Relaxed point defects in SnSiO3 (P2/c)

Each is one defect in a periodic cell, named by the atoms that it adds and removes. Nearby atoms may have rearranged, and its site needn't be the most stable one. Unless it was free, the lattice is the bulk crystal's, which may come from another functional.

One interstitial O atom (O73Si24Sn24, charge -1, atomic moments summing to 0.8 μB), loosely relaxed in r2SCAN:
121
Lattice="6.6845 0 -11.2013 11.4915 -6.9651 -0.0916 -11.4915 -6.9651 0.0916" pbc="T T T"
O 8.709 -1.681 -10.943
O 11.006 -10.044 -10.756
O 8.647 -8.748 -10.778
O 10.994 -3.046 -10.831
Si 3.408 -11.709 -10.711
Si 3.509 -4.76 -10.613
O 14.127 -6.043 -10.239
Si -3.857 -7.683 -10.108
Si 7.63 -7.629 -10.116
Sn 3.425 -8.17 -9.953
O 2.689 -6.029 -9.966
O 1.291 -8.258 -9.807
O 12.882 -8.341 -9.824
Sn 15.389 -7.849 -9.811
O 3.974 -10.802 -9.482
Si 11.914 -9.579 -9.463
Si 0.347 -9.527 -9.416
O 8.493 -6.46 -9.416
Sn 12.161 -6.316 -9.406
O 4.09 -3.812 -9.45
O -3.18 -6.477 -9.284
Sn 6.254 -11.586 -9.239
Sn 6.924 -3.893 -9.233
O 6.796 -1.709 -9.202
O 6.554 -8.304 -9.12
Sn 0.707 -6.015 -9.127
O 1.186 -10.751 -8.787
O 1.225 -3.897 -8.768
O 5.261 -13.382 -8.568
O 10.822 -8.992 -8.397
O -0.77 -8.932 -8.396
O 8.775 -3.778 -8.013
O 9.089 -11.02 -7.936
O 3.215 -8.56 -7.776
O 13.196 -6.427 -7.603
Sn -2.159 -6.11 -7.563
Sn 9.317 -6.129 -7.564
O 3.336 -1.591 -7.646
Sn 2.915 -10.839 -7.544
Sn 3.276 -3.786 -7.516
Si 9.719 -9.651 -7.383
O 1.602 -6.443 -7.364
O 6.036 -10.696 -7.272
Si -1.895 -9.476 -7.341
O 5.903 -3.869 -7.344
O 8.633 -8.475 -7.117
Sn -5.252 -7.806 -7.076
Sn 6.486 -8.317 -7.034
O -2.809 -8.171 -7.004
Si 13.913 -7.588 -6.763
O 7.345 -6.037 -6.811
Si 2.376 -7.665 -6.683
O -4.066 -5.928 -6.613
Si 6.53 -4.79 -6.166
Si 6.59 -11.632 -6.081
O -1.024 -9.941 -6.022
O 1.353 -8.74 -5.979
O -0.907 -3.004 -5.925
O 1.383 -1.634 -5.917
O 3.333 -13.867 -5.523
O 3.324 -7.079 -5.513
O 5.353 -12.209 -5.198
O 5.314 -5.366 -5.24
O 7.509 -3.891 -5.203
O 7.567 -10.751 -5.118
Si 0.055 -9.143 -5.084
Si 0.131 -2.14 -5.015
O -0.65 -7.802 -4.492
O 10.852 -7.809 -4.491
Sn 11.558 -5.636 -4.53
Si 4.326 -6.392 -4.44
Sn 0.105 -5.631 -4.414
O 9.458 -5.522 -4.388
Si -7.13 -6.297 -4.34
O -1.999 -5.492 -4.347
O 0.493 -10.138 -3.882
Si 8.441 -4.342 -3.942
Sn -2.712 -7.794 -3.758
Sn 8.779 -7.813 -3.836
Si -2.978 -4.321 -3.802
O 0.627 -3.126 -3.825
Sn 3.676 -3.221 -3.69
Sn 3.749 -10.096 -3.595
O 5.076 -7.553 -3.638
O -6.33 -7.486 -3.646
O 3.534 -12.332 -3.352
O 3.477 -5.414 -3.411
O -2.268 -10.048 -3.181
O -2.18 -3.086 -3.123
O 7.415 -5.025 -2.857
O -4.011 -5.021 -2.738
O 5.545 -3.125 -2.495
O 5.602 -10.105 -2.411
O -0.175 -12.313 -2.237
O -0.189 -5.315 -2.229
Sn -0.416 -10.08 -1.96
O 9.655 -7.462 -2.003
O -1.741 -7.484 -1.945
Sn -0.339 -3.127 -1.931
Sn -5.422 -7.86 -1.842
Sn 6.055 -7.859 -1.832
Si 6.337 -4.364 -1.82
O 2.793 -3.228 -1.761
O 2.815 -10.19 -1.681
Si -5.077 -4.383 -1.664
Si 10.487 -6.312 -1.291
O 5.355 -5.554 -1.338
Si -0.951 -6.33 -1.167
Sn 3.245 -5.72 -1.171
O -6.071 -5.579 -1.207
O -7.45 -7.879 -1.136
O 4.005 -7.886 -1.071
Sn -8.187 -5.674 -1.087
Si 3.289 -2.212 -0.604
O -4.243 -10.806 -0.46
Si 3.241 -9.199 -0.46
O -1.981 -12.235 -0.365
O -4.166 -3.908 -0.394
O -1.945 -5.367 -0.29
O 0.161 -6.982 -0.199
O 11.511 -6.997 -0.233

One interstitial Si atom (O72Si25Sn24, charge +4), loosely relaxed in r2SCAN:
121
Lattice="6.6845 0 -11.2013 11.4915 -6.9651 -0.0916 -11.4915 -6.9651 0.0916" pbc="T T T"
O 6.738 -13.803 -11.146
Sn 3.152 -8.119 -10.93
O 8.677 -1.65 -10.913
Si 3.436 -4.718 -10.761
O 10.955 -3.03 -10.837
O 10.838 -10.029 -10.714
Si 3.551 -11.62 -10.551
O 8.505 -8.738 -10.646
O 2.628 -6.075 -10.345
O 12.869 -8.422 -9.952
Sn 15.024 -8.327 -10.012
Si 7.286 -7.771 -10.043
Si -3.816 -7.64 -10
O 14.268 -5.911 -9.976
Sn 7.885 -11.383 -9.726
O 1.385 -8.439 -9.748
Sn 12.146 -6.243 -9.628
Si 11.842 -9.605 -9.477
O 3.837 -3.783 -9.491
O 4.148 -10.592 -9.401
Si 0.297 -9.586 -9.399
Sn 7.066 -3.91 -9.275
O 6.148 -8.718 -9.227
O -3.004 -6.447 -9.21
Sn 0.772 -6.25 -9.191
O 7.887 -6.601 -9.128
O 6.832 -1.609 -9.055
O 0.937 -10.923 -8.708
O 1.14 -3.902 -8.742
Si 5.013 -9.599 -8.403
O -0.8 -8.896 -8.403
O 10.83 -8.897 -8.399
O 9.094 -10.924 -8.09
O 8.893 -3.904 -8.06
O 3.197 -1.605 -7.75
O 2.142 -6.596 -7.675
O 3.877 -8.716 -7.581
O 13.035 -6.444 -7.597
Sn 9.257 -6.254 -7.611
Sn 2.967 -3.913 -7.525
O 5.882 -10.588 -7.404
Si 9.733 -9.587 -7.401
Si -1.812 -9.605 -7.324
O 6.196 -3.777 -7.309
Sn -2.123 -6.243 -7.18
Sn 2.139 -11.379 -7.058
O 8.646 -8.44 -7.05
O -2.838 -8.423 -6.846
Sn -4.991 -8.33 -6.797
Si 2.745 -7.767 -6.762
Si 13.845 -7.638 -6.804
O -4.241 -5.908 -6.833
O 7.402 -6.074 -6.457
Si 6.478 -11.618 -6.254
O 1.524 -8.73 -6.157
O -0.803 -10.029 -6.09
Si 6.596 -4.716 -6.041
O -0.923 -3.034 -5.965
Sn 6.874 -8.119 -5.875
O 1.351 -1.649 -5.895
O 3.287 -13.803 -5.653
O 3.463 -7.086 -5.485
O 5.228 -12.103 -5.341
O 7.547 -10.762 -5.325
Si 0.239 -9.127 -5.175
O 5.264 -5.173 -5.218
O 7.569 -3.819 -5.076
Si 0.1 -2.184 -5.009
O -0.559 -7.84 -4.564
Sn 0.137 -5.626 -4.459
O 10.843 -7.845 -4.445
Si 4.36 -6.279 -4.405
Si -7.197 -6.216 -4.442
Sn 11.53 -5.678 -4.445
O -2.01 -5.472 -4.385
O 9.449 -5.564 -4.25
O 0.716 -10.099 -3.958
Si -3.024 -4.289 -3.929
O 0.608 -3.2 -3.855
Sn -2.631 -7.861 -3.808
O -6.376 -7.413 -3.759
Si 8.493 -4.316 -3.817
O 5.262 -7.366 -3.651
Sn 3.645 -3.192 -3.672
Sn 3.562 -10.034 -3.584
Sn 8.884 -7.815 -3.624
O 3.445 -12.289 -3.429
O 3.459 -5.378 -3.364
O -2.131 -10.022 -3.173
O -2.23 -3.045 -3.225
O -4.119 -4.93 -2.897
O 7.464 -4.929 -2.704
O 5.477 -10.022 -2.428
O 5.575 -3.044 -2.378
O -0.096 -12.293 -2.172
O -0.114 -5.379 -2.241
Sn -0.216 -10.036 -2.019
Sn -5.54 -7.813 -1.978
O -1.914 -7.369 -1.951
Sn -0.3 -3.193 -1.931
Sn 5.975 -7.859 -1.792
O 9.722 -7.415 -1.844
Si -5.148 -4.316 -1.784
Si 6.367 -4.289 -1.674
O 2.741 -3.204 -1.745
O 2.632 -10.104 -1.643
O -6.104 -5.563 -1.35
O -7.5 -7.845 -1.159
Si -1.013 -6.281 -1.197
Si 10.541 -6.218 -1.161
Sn -8.187 -5.674 -1.155
O 5.351 -5.471 -1.219
Sn 3.205 -5.625 -1.145
O 3.902 -7.843 -1.039
Si 3.246 -2.184 -0.593
O -4.222 -3.821 -0.524
Si 3.107 -9.131 -0.426
O -1.918 -5.177 -0.383
O -1.885 -12.101 -0.268
O -4.206 -10.763 -0.275
O -0.111 -7.087 -0.12

One interstitial Si atom (O72Si25Sn24, charge +3, atomic moments summing to 0.5 μB), loosely relaxed in r2SCAN:
121
Lattice="6.6845 0 -11.2013 11.4915 -6.9651 -0.0916 -11.4915 -6.9651 0.0916" pbc="T T T"
O 6.761 -13.825 -11.154
Sn 3.144 -8.139 -10.916
O 8.662 -1.714 -10.888
Si 3.408 -4.721 -10.769
O 10.954 -3.077 -10.809
O 10.863 -9.985 -10.733
O 8.515 -8.69 -10.672
Si 3.549 -11.627 -10.526
O 2.611 -6.086 -10.356
Sn 15.022 -8.294 -10.008
Si 7.28 -7.763 -10.036
Si -3.814 -7.669 -9.994
O 14.266 -5.93 -9.972
Sn 8.057 -11.421 -9.939
O 12.884 -8.408 -9.939
O 1.38 -8.462 -9.74
Sn 12.163 -6.203 -9.589
Si 11.853 -9.59 -9.481
O 3.827 -3.796 -9.501
O 4.164 -10.572 -9.426
Si 0.3 -9.615 -9.375
Sn 7.063 -3.922 -9.262
O 6.15 -8.705 -9.213
O -2.982 -6.495 -9.212
Sn 0.758 -6.264 -9.195
O 7.888 -6.595 -9.119
O 6.808 -1.617 -9.051
O 0.931 -10.944 -8.671
O 1.135 -3.899 -8.75
Si 5.014 -9.607 -8.402
O -0.8 -8.898 -8.398
O 10.828 -8.898 -8.404
O 9.098 -10.944 -8.13
O 8.895 -3.9 -8.052
O 3.221 -1.617 -7.753
O 2.14 -6.592 -7.683
O 3.878 -8.703 -7.593
O 13.013 -6.495 -7.592
Sn 9.273 -6.265 -7.61
Sn 2.967 -3.923 -7.54
O 5.865 -10.572 -7.379
Si 9.73 -9.616 -7.426
Si -1.824 -9.59 -7.321
O 6.204 -3.793 -7.301
Sn -2.133 -6.206 -7.213
O 8.65 -8.463 -7.06
Sn 1.973 -11.421 -6.861
O -2.856 -8.409 -6.864
Sn -4.994 -8.297 -6.796
Si 2.749 -7.761 -6.768
Si 13.844 -7.67 -6.81
O -4.236 -5.928 -6.833
O 7.421 -6.085 -6.447
Si 6.48 -11.627 -6.278
O -0.834 -9.984 -6.069
O 1.515 -8.688 -6.131
Si 6.624 -4.72 -6.034
O -0.922 -3.08 -5.994
Sn 6.885 -8.138 -5.888
O 1.367 -1.714 -5.916
O 3.267 -13.827 -5.647
O 3.489 -7.064 -5.51
O 5.249 -12.148 -5.368
O 7.544 -10.776 -5.331
Si 0.231 -9.113 -5.159
O 5.296 -5.162 -5.196
O 7.614 -3.83 -5.081
Si 0.091 -2.213 -5.04
O 10.824 -7.864 -4.527
O -0.561 -7.831 -4.523
Si -7.211 -6.207 -4.459
Sn 0.123 -5.624 -4.459
Si 4.376 -6.274 -4.41
Sn 11.656 -5.688 -4.358
O -2.026 -5.475 -4.35
O 9.53 -5.538 -4.242
O 0.704 -10.102 -3.951
Si -3.049 -4.29 -3.916
O 0.576 -3.21 -3.859
Sn -2.645 -7.849 -3.805
Si 8.542 -4.313 -3.817
Sn 8.91 -7.77 -3.661
O -6.438 -7.401 -3.714
O 5.275 -7.366 -3.66
Sn 3.679 -3.183 -3.663
Sn 3.57 -9.984 -3.604
O 3.443 -12.207 -3.505
O 3.47 -5.38 -3.368
O -2.127 -9.998 -3.155
O -2.258 -3.041 -3.219
O -4.156 -4.929 -2.891
O 7.501 -4.928 -2.711
O 5.472 -9.999 -2.445
O 5.602 -3.041 -2.383
O -0.124 -5.381 -2.235
O -0.095 -12.206 -2.095
Sn -0.224 -9.985 -1.999
Sn -5.565 -7.77 -1.941
O -1.931 -7.366 -1.941
O 9.784 -7.4 -1.888
Sn -0.335 -3.184 -1.939
Sn 5.991 -7.848 -1.796
Si -5.196 -4.313 -1.784
O 2.643 -10.104 -1.65
Si 6.393 -4.291 -1.687
O 2.772 -3.212 -1.741
O -6.184 -5.539 -1.359
O 5.371 -5.476 -1.255
Si -1.031 -6.274 -1.193
Sn -8.31 -5.685 -1.245
O -7.48 -7.863 -1.077
O 3.906 -7.832 -1.078
Si 10.556 -6.206 -1.144
Sn 3.221 -5.623 -1.144
Si 3.255 -2.212 -0.562
O -4.269 -3.831 -0.52
Si 3.115 -9.113 -0.443
O -1.949 -5.162 -0.405
O -4.201 -10.778 -0.27
O -1.905 -12.147 -0.236
O -0.142 -7.065 -0.094

One interstitial Sn atom (O72Si24Sn25, charge +4), loosely relaxed in r2SCAN:
121
Lattice="6.6845 0 -11.2013 11.4915 -6.9651 -0.0916 -11.4915 -6.9651 0.0916" pbc="T T T"
O 6.658 -13.864 -11.149
O 8.681 -1.582 -10.863
O 10.921 -10 -10.819
O 8.686 -8.573 -10.819
Sn 3.119 -8.088 -10.779
O 10.908 -3.027 -10.84
Si 3.417 -4.695 -10.735
Si 3.511 -11.617 -10.51
O 2.61 -6.036 -10.25
Si 7.488 -7.659 -10.157
O 14.205 -5.958 -10.063
O 12.858 -8.375 -9.971
Sn 15.026 -8.299 -10.023
Si -3.887 -7.638 -9.968
O 1.288 -8.358 -9.766
Sn 7.732 -11.325 -9.569
Sn 12.135 -6.23 -9.589
Si 11.839 -9.573 -9.529
O 3.826 -3.738 -9.488
Si 0.268 -9.563 -9.419
O 6.455 -8.719 -9.435
Sn 7.113 -3.961 -9.324
O 3.961 -10.698 -9.207
O 8.068 -6.514 -9.187
Sn 0.645 -6.12 -9.238
O -3.179 -6.433 -9.107
O 6.797 -1.667 -9.051
O 0.977 -10.888 -8.788
O 1.123 -3.871 -8.78
O 10.786 -8.921 -8.456
O -0.818 -8.95 -8.366
Sn 5.193 -9.379 -8.078
O 8.93 -4.002 -8.064
O 9.118 -10.996 -8.041
O 3.171 -1.576 -7.773
O 6.232 -11.058 -7.61
O 3.454 -8.513 -7.642
Sn 9.331 -6.25 -7.587
O 13.119 -6.344 -7.617
O 1.775 -6.425 -7.535
Sn 2.935 -3.854 -7.536
Si 9.747 -9.636 -7.413
O 6.243 -3.872 -7.379
Sn 2.422 -11.233 -7.341
Si -1.815 -9.693 -7.303
Sn -2.073 -6.386 -7.195
O 8.646 -8.493 -7.066
O -2.857 -8.526 -6.849
Sn -4.995 -8.423 -6.775
Si 13.859 -7.572 -6.822
Si 2.457 -7.605 -6.689
O -4.067 -6.18 -6.484
O 7.333 -6.192 -6.465
Si 6.623 -11.809 -6.191
O 1.361 -8.656 -6.053
Si 6.577 -4.786 -6.086
O -0.862 -10.105 -6.033
O -0.881 -3.04 -5.987
O 1.323 -1.562 -5.935
Sn 6.966 -8.183 -5.842
O 3.346 -13.841 -5.649
O 3.282 -6.961 -5.455
O 5.278 -12.13 -5.34
O 7.567 -10.775 -5.302
O 5.199 -5.145 -5.303
Si 0.129 -9.168 -5.103
O 7.566 -3.911 -5.117
Si 0.122 -2.171 -5.035
O -0.67 -7.886 -4.484
Si 4.332 -6.251 -4.461
O 10.828 -7.876 -4.43
Si -7.16 -6.241 -4.437
Sn 0.116 -5.653 -4.444
Sn 11.548 -5.649 -4.427
O -1.986 -5.444 -4.345
O 9.407 -5.646 -4.233
O 0.645 -10.149 -3.908
O 5.33 -7.387 -3.889
Si -2.997 -4.267 -3.892
O 0.67 -3.19 -3.903
Si 8.466 -4.367 -3.824
Sn 3.556 -10.093 -3.667
Sn -2.689 -7.861 -3.722
O -6.34 -7.416 -3.716
Sn 8.912 -7.84 -3.646
Sn 3.657 -3.172 -3.629
O 3.465 -12.295 -3.455
O 3.554 -5.38 -3.309
O -2.16 -10.078 -3.168
O -2.255 -2.976 -3.229
O -4.078 -4.934 -2.864
O 7.423 -4.95 -2.715
O 5.513 -10.027 -2.503
O 5.542 -3.06 -2.335
O -0.134 -5.294 -2.242
O -0.151 -12.293 -2.141
Sn -0.276 -10.052 -1.959
Sn 6.033 -7.878 -1.97
Sn -5.523 -7.798 -1.905
O -1.86 -7.362 -1.904
Sn -0.094 -3.151 -1.934
O 9.604 -7.359 -1.839
Si -5.144 -4.316 -1.788
O 2.696 -10.139 -1.721
Si 6.369 -4.295 -1.652
O 2.635 -3.147 -1.733
O -6.117 -5.55 -1.36
O 4.006 -7.861 -1.253
O -7.507 -7.848 -1.163
Si -0.997 -6.221 -1.186
O 5.405 -5.519 -1.19
Si 10.481 -6.207 -1.133
Sn -8.22 -5.657 -1.147
Sn 3.28 -5.697 -1.128
Si 3.212 -9.126 -0.561
Si 3.206 -2.155 -0.579
O -4.25 -3.817 -0.508
O -4.198 -10.741 -0.277
O -1.942 -5.175 -0.347
O -1.887 -12.067 -0.198
O 0.032 -6.919 -0.162

One interstitial Sn atom (O72Si24Sn25, charge +2), loosely relaxed in r2SCAN:
121
Lattice="6.6845 0 -11.2013 11.4915 -6.9651 -0.0916 -11.4915 -6.9651 0.0916" pbc="T T T"
O 6.752 -6.867 -11.111
O 8.664 -8.684 -10.938
O 8.659 -1.684 -10.878
O 10.954 -10.018 -10.769
O 10.984 -2.957 -10.803
Si 3.406 -11.663 -10.686
Si 3.473 -4.736 -10.666
Sn 14.786 -8.052 -10.135
Si 7.685 -7.705 -10.083
O 14.095 -5.96 -10.092
Sn 3.494 -8.194 -9.995
Si -3.869 -7.638 -10.007
O 2.712 -5.984 -9.983
Sn 9.022 -4.707 -10.048
O 1.374 -8.277 -9.852
O 12.685 -8.186 -9.901
O 3.908 -10.642 -9.532
Si 11.797 -9.481 -9.476
O 4.097 -3.763 -9.476
Si 0.392 -9.478 -9.412
Sn 6.241 -3.631 -9.368
Sn 7.091 -10.908 -9.274
Sn 0.685 -6.073 -9.282
Sn 12.084 -5.979 -9.307
O 8.537 -6.61 -9.219
O -3.114 -6.498 -9.181
O 6.845 -8.651 -9.055
O 6.665 -1.587 -9.094
O 1.167 -10.754 -8.772
O 1.209 -3.718 -8.769
O 10.684 -8.928 -8.415
O -0.687 -8.883 -8.34
O 8.921 -10.92 -8.045
O 9.191 -4.037 -8.03
O 3.205 -8.547 -7.808
O 3.165 -1.508 -7.82
Sn 3.041 -10.732 -7.572
O 1.569 -6.425 -7.452
O 12.995 -6.386 -7.522
Sn 2.924 -3.687 -7.486
Si 9.673 -9.663 -7.36
Sn -2.096 -6.193 -7.414
O 6.192 -10.741 -7.325
Si -1.704 -9.633 -7.29
O 6.099 -3.746 -7.331
Sn 9.407 -6.384 -7.124
O -2.81 -8.508 -6.928
O 8.624 -8.503 -6.892
Sn 6.474 -8.391 -6.865
Si 13.817 -7.566 -6.813
Si 2.387 -7.594 -6.733
O 7.37 -6.089 -6.739
Sn -4.872 -8.263 -6.616
O -4.122 -6.109 -6.613
Si 6.638 -4.754 -6.178
Si 6.617 -11.754 -6.119
O -0.815 -10.025 -5.981
O -0.881 -3.136 -6.002
O 1.368 -1.715 -5.975
O 1.45 -8.641 -5.886
O 3.448 -6.945 -5.707
O 3.32 -13.905 -5.611
O 5.3 -12.205 -5.286
O 5.361 -5.202 -5.294
O 7.626 -10.896 -5.153
O 7.659 -3.874 -5.239
Si 0.119 -2.232 -5.056
Si 0.186 -9.172 -5.008
Si 4.388 -6.287 -4.577
O 10.819 -7.909 -4.549
O -0.597 -7.889 -4.377
Si -7.166 -6.308 -4.414
Sn 0.133 -5.734 -4.378
Sn 11.638 -5.706 -4.418
O 9.51 -5.563 -4.385
O -1.968 -5.593 -4.197
Si 8.517 -4.364 -3.921
O 0.631 -3.201 -3.862
O 0.654 -10.182 -3.828
O 5.136 -7.442 -3.767
Si -2.967 -4.393 -3.769
Sn 3.689 -10.156 -3.674
Sn 8.811 -7.912 -3.738
O -6.344 -7.478 -3.702
Sn 3.669 -3.094 -3.682
Sn -2.631 -7.852 -3.623
O 3.481 -5.339 -3.572
O 3.492 -12.345 -3.427
O -2.164 -10.097 -3.143
O -2.164 -3.131 -3.129
O 7.413 -5.007 -2.895
O -4.036 -5.028 -2.706
O 5.595 -10.068 -2.472
O 5.537 -3.103 -2.52
O -0.173 -12.332 -2.161
O -0.086 -5.372 -2.144
Sn 6.073 -7.865 -1.981
O 9.739 -7.518 -1.951
Sn -0.274 -3.168 -1.952
Sn -0.316 -10.131 -1.922
Sn -5.453 -7.832 -1.875
Si 6.313 -4.367 -1.861
O -1.682 -7.517 -1.809
O 2.806 -10.255 -1.731
Si -5.124 -4.353 -1.685
O 2.769 -3.222 -1.734
Sn 3.216 -5.875 -1.524
O 5.3 -5.561 -1.421
O -7.505 -7.861 -1.172
O 4.037 -7.947 -1.247
Si 10.483 -6.32 -1.201
O -6.134 -5.536 -1.242
Si -0.927 -6.312 -1.086
Sn -8.252 -5.68 -1.124
Si 3.267 -9.217 -0.58
Si 3.238 -2.167 -0.597
O -4.296 -10.851 -0.469
O -4.224 -3.853 -0.392
O -2.029 -12.268 -0.322
O -1.944 -5.26 -0.333
O -0.003 -13.906 -0.009

One interstitial Sn atom (O72Si24Sn25, charge +3, atomic moments summing to 0.8 μB), relaxed in r2SCAN:
121
Lattice="6.6845 0 -11.2013 11.4915 -6.9651 -0.0916 -11.4915 -6.9651 0.0916" pbc="T T T"
O 6.648 -13.81 -11.06
O 10.871 -3.026 -10.863
O 8.657 -1.563 -10.914
O 10.915 -9.993 -10.813
O 8.675 -8.587 -10.816
Si 3.408 -4.701 -10.718
Si 3.463 -11.626 -10.536
Sn 3.171 -8.067 -10.363
O 2.574 -5.995 -10.15
Sn 14.997 -8.256 -10.062
Si 7.468 -7.703 -10.128
O 14.159 -5.997 -10.146
O 12.831 -8.345 -9.971
Si -3.873 -7.643 -9.943
O 1.191 -8.309 -9.784
Sn 12.098 -6.203 -9.6
Sn 7.735 -11.332 -9.521
Si 11.82 -9.543 -9.526
O 3.854 -3.727 -9.498
Si 0.215 -9.548 -9.44
O 6.455 -8.777 -9.426
Sn 7.117 -3.989 -9.305
O 3.86 -10.749 -9.192
O 8.059 -6.555 -9.159
Sn 0.561 -6.004 -9.245
O -3.144 -6.47 -9.063
O 6.834 -1.698 -9.032
O 0.951 -10.861 -8.813
O 1.124 -3.831 -8.784
O -0.883 -8.963 -8.386
O 10.771 -8.909 -8.442
O 9.178 -11.032 -8.016
Sn 5.185 -9.409 -7.983
O 8.928 -4.05 -8.04
O 3.33 -8.26 -7.948
O 3.158 -1.555 -7.792
O 6.356 -11.2 -7.695
O 13.141 -6.306 -7.652
Sn 9.312 -6.315 -7.552
Sn 2.96 -3.817 -7.558
O 1.598 -6.311 -7.477
Sn 2.414 -11.194 -7.37
Si 9.755 -9.654 -7.389
O 6.233 -3.92 -7.375
Si -1.816 -9.739 -7.288
Sn -2.04 -6.442 -7.18
O 8.632 -8.533 -7.045
O -2.847 -8.585 -6.793
Si 2.404 -7.52 -6.793
Si 13.86 -7.54 -6.84
Sn -4.971 -8.438 -6.745
O -4.018 -6.282 -6.422
O 7.341 -6.223 -6.44
Si 6.684 -11.873 -6.23
O -0.802 -10.134 -6.06
O 1.395 -8.639 -6.107
Si 6.594 -4.813 -6.073
O -0.854 -3.029 -5.967
O 1.316 -1.517 -5.943
Sn 6.971 -8.229 -5.765
O 3.35 -13.811 -5.674
O 3.338 -6.949 -5.591
O 5.309 -12.137 -5.403
O 7.62 -10.842 -5.329
O 5.23 -5.143 -5.252
Si 0.171 -9.163 -5.141
O 7.599 -3.923 -5.129
Si 0.144 -2.154 -5.018
O -0.654 -7.887 -4.549
Si 4.298 -6.253 -4.489
Si -7.133 -6.222 -4.471
O 10.857 -7.87 -4.386
Sn 0.13 -5.689 -4.416
Sn 11.571 -5.662 -4.39
O -1.965 -5.482 -4.313
O 9.45 -5.629 -4.212
O 0.691 -10.109 -3.923
Si -2.977 -4.294 -3.889
O 0.714 -3.172 -3.898
O 5.23 -7.39 -3.83
Si 8.492 -4.365 -3.824
Sn 3.585 -10.061 -3.676
Sn -2.679 -7.875 -3.722
O -6.331 -7.397 -3.743
Sn 3.653 -3.159 -3.659
Sn 8.933 -7.842 -3.572
O 3.501 -12.261 -3.494
O 3.461 -5.381 -3.376
O -2.137 -10.072 -3.176
O -2.218 -3.013 -3.224
O -4.081 -4.927 -2.862
O 7.433 -4.943 -2.725
O 5.532 -10.003 -2.506
O 5.518 -3.079 -2.382
O -0.127 -5.301 -2.206
O -0.122 -12.279 -2.104
Sn -0.253 -10.011 -1.966
Sn -5.485 -7.792 -1.92
Sn 6.016 -7.835 -1.95
O -1.763 -7.423 -1.945
Sn -0.081 -3.158 -1.934
O 9.664 -7.365 -1.778
Si -5.145 -4.301 -1.787
O 2.622 -3.145 -1.762
O 2.709 -10.127 -1.735
Si 6.347 -4.296 -1.687
O -6.13 -5.516 -1.349
O 5.366 -5.521 -1.253
O -7.516 -7.847 -1.203
O 3.988 -7.848 -1.223
Si -0.994 -6.258 -1.172
Sn -8.223 -5.669 -1.189
Sn 3.238 -5.694 -1.176
Si 10.504 -6.178 -1.09
Si 3.201 -9.126 -0.557
Si 3.191 -2.142 -0.616
O -4.247 -3.821 -0.499
O -4.248 -10.756 -0.295
O -1.991 -5.251 -0.344
O -1.908 -12.04 -0.201
O 0.028 -6.924 -0.123
